Relaxed structures: Zn0.375Cd0.625Se/Cd0.625Mg0.375S0.625Se0.375 on InP(001)

Each layer is strained to the substrate's lattice, and an alloy is one quasirandom cell.

Bulk Cd0.625Mg0.375S0.625Se0.375, strained in its (001) plane (10 Cd, 6 Mg, 10 S and 6 Se atoms), relaxed in r2SCAN+rVV10:
32
Lattice="8.3226 0 0 0 8.3226 0 0 0 11.7314" pbc="T T T"
Cd 0.03 0.033 0.741
Mg 8.305 4.105 0.819
Cd 4.132 8.288 0.811
Mg 4.167 4.172 0.915
S 6.264 4.141 2.23
S 2.049 4.215 2.182
S 2.057 8.29 2.278
Se 6.267 0.015 2.352
Mg 2.009 6.235 3.606
Cd 2.078 2.114 3.663
Mg 6.243 2.179 3.707
Mg 6.306 6.14 3.651
S 0.003 6.211 5.019
Se 4.152 6.214 5.019
S 4.214 2.117 5.065
S 8.268 2.113 5.07
Cd 4.238 0.048 6.537
Cd 8.253 8.309 6.467
Cd 4.172 4.121 6.623
Cd 8.318 4.176 6.554
Se 2.062 0.019 8.021
S 2.061 4.14 8.013
S 6.267 4.198 8.064
S 6.269 8.299 8.075
Mg 6.245 6.242 9.416
Cd 6.301 2.092 9.516
Cd 2.083 6.177 9.524
Cd 2.022 2.144 9.572
Se 4.243 6.15 11.016
Se 8.245 6.163 11.015
Se 4.172 2.15 11.082
S 8.311 2.152 11.08

A superlattice of the two layers (28 Cd, 11 Mg, 16 S, 32 Se and 9 Zn atoms), relaxed in r2SCAN:
96
Lattice="8.3226 0 0 0 8.3226 0 0 0 35.632" pbc="T T T"
Zn 8.31 0.069 0.685
Cd 0.008 4.152 0.743
Cd 4.163 0.082 0.75
Cd 4.15 4.089 0.805
Se 1.943 0.136 2.197
Se 6.371 0.126 2.212
Se 2.06 4.05 2.385
Se 6.258 4.053 2.373
Cd 2.028 6.314 3.733
Cd 6.288 6.302 3.743
Zn 2.024 2.036 3.78
Zn 6.289 2.042 3.775
Se 4.157 1.951 5.078
Se 8.318 2.074 5.228
Se 4.156 6.345 5.267
Se 0 6.241 5.399
Zn 4.156 0.034 6.633
Zn 8.319 0.033 6.658
Zn 0 4.122 6.668
Cd 4.157 4.095 6.652
Se 2.08 0.015 7.989
Se 6.235 0.015 7.986
Se 1.961 4.157 8.133
Se 6.357 4.157 8.128
Cd 2.026 2.032 9.681
Cd 6.294 2.031 9.676
Cd 2.029 6.302 9.689
Cd 6.291 6.302 9.685
Se 4.162 2.063 11.199
Se 4.162 6.257 11.249
Se 8.319 1.942 11.357
Se 8.319 6.383 11.407
Cd 4.169 4.133 12.81
Cd 8.315 4.139 12.815
Cd 4.161 0.028 12.865
Zn 8.321 0.034 12.9
Se 1.982 0.098 14.373
Se 6.34 0.099 14.376
Se 6.238 4.048 14.431
Se 2.085 4.052 14.408
Zn 2.074 2.075 15.857
Zn 6.252 2.061 15.878
Cd 2.063 6.24 15.868
Cd 6.261 6.25 15.879
Se 0.011 2.143 17.245
Se 4.153 2.112 17.231
Se 0.005 6.167 17.492
Se 4.158 6.177 17.45
Cd 4.119 0.046 18.884
Cd 0.045 0.071 18.87
Mg 0.002 4.082 18.946
Mg 4.162 4.091 18.926
S 6.244 4.103 20.29
S 2.082 4.159 20.275
Se 6.25 0.032 20.437
S 2.075 8.297 20.403
Mg 6.301 6.129 21.698
Mg 2.022 6.202 21.679
Cd 2.088 2.1 21.812
Mg 6.242 2.176 21.812
Se 4.163 6.204 23.104
S 8.321 6.201 23.083
S 4.233 2.11 23.197
S 8.258 2.109 23.188
Cd 8.251 8.288 24.574
Cd 4.244 0.024 24.652
Cd 4.18 4.13 24.738
Cd 8.311 4.187 24.662
Se 2.062 0.018 26.142
S 2.061 4.142 26.125
S 6.268 4.207 26.192
S 6.271 8.29 26.206
Cd 6.295 2.096 27.649
Mg 6.246 6.24 27.558
Cd 2.028 2.153 27.703
Cd 2.088 6.173 27.651
Se 8.246 6.153 29.141
Se 4.173 2.174 29.241
S 8.311 2.169 29.218
Se 4.246 6.137 29.157
Cd 0.026 0.031 30.585
Mg 8.299 4.118 30.703
Cd 4.13 8.285 30.671
Mg 4.186 4.193 30.831
S 2.032 4.238 32.074
S 2.047 8.26 32.127
Se 6.27 0.003 32.206
S 6.295 4.169 32.162
Cd 2.047 2.092 33.49
Mg 1.968 6.249 33.518
Mg 6.269 2.151 33.571
Mg 6.347 6.185 33.588
S 4.198 2.114 34.852
Se 4.14 6.221 34.891
S 8.282 2.008 34.967
S 0.014 6.356 35.029
